Relaxed structures from a DFT study of the aqueous cleavage of the Si-Cl bond of Si(OH)3-Cl by HF2⁻; 3 further explicit waters

They can include metastable forms and fragments. Learned potentials proposed many of the starting structures.

The reactants' complex (1 Cl, 2 F, 10 H, 6 O and 1 Si atoms, charge -1, singlet), relaxed in B3LYP-D4 in a continuum of water:
20
pbc="F F F"
O -0.407 2.545 -0.68
Si 0.724 1.399 -0.849
O 0.293 0.251 -1.911
O 1.113 0.771 0.606
Cl 2.375 2.405 -1.626
F 0.53 -2.234 -1.213
F -1.318 -2.607 0.138
O 2.408 -1.543 0.538
O -2.671 1.667 0.428
O -1.311 -0.326 1.704
H -1.284 2.273 -0.28
H 0.4 -0.713 -1.676
H 1.684 -0.053 0.625
H -0.489 -2.459 -0.479
H 3.283 -1.515 0.121
H 1.806 -1.935 -0.141
H -3.042 2.279 1.083
H -2.291 0.917 0.956
H -0.428 0.032 1.476
H -1.373 -1.154 1.183

The products' complex (1 Cl, 2 F, 10 H, 6 O and 1 Si atoms, charge -1, singlet), relaxed in B3LYP-D4 in a continuum of water:
20
pbc="F F F"
O 0.039 -1.545 -1.609
Si -1.097 -1.673 -0.461
O -0.682 -2.553 0.838
O -1.658 -0.221 0.024
Cl 1.827 -1.389 2.23
F 1.043 2.282 0.02
F -2.294 -2.502 -1.145
O 2.179 -0.212 -0.725
O 0.019 1.096 1.812
O -1.195 1.838 -1.578
H 0.867 -1.041 -1.36
H 0.114 -2.254 1.35
H -1.587 0.546 -0.618
H 1.89 0.713 -0.593
H 0.637 0.36 2.065
H 2.228 -0.576 0.188
H -0.719 0.636 1.344
H 0.604 1.775 0.849
H -0.388 2.153 -1.121
H -1.828 2.57 -1.509

An intermediate (1 Cl, 2 F, 10 H, 6 O and 1 Si atoms, charge -1, singlet), relaxed in B3LYP-D4 in a continuum of water:
20
pbc="F F F"
O -0.435 -1.876 -0.439
Si -0.393 -0.755 -1.68
O 0.396 -1.103 -3.1
O -1.347 0.583 -1.569
Cl -2.28 -1.91 -2.628
F -0.624 2.682 0.015
F 0.985 -0.019 -0.984
O 2.572 0.785 1.091
O 0.159 1.621 1.996
O -1.011 -0.8 2.063
H -1.126 -2.545 -0.566
H 1.311 -0.781 -3.104
H -0.981 1.333 -1.05
H 2.949 0.038 1.581
H 1.097 1.364 1.793
H 2.122 0.384 0.32
H -0.321 0.748 2.06
H -0.28 2.22 0.908
H -0.811 -1.205 1.187
H -1.979 -0.764 2.107
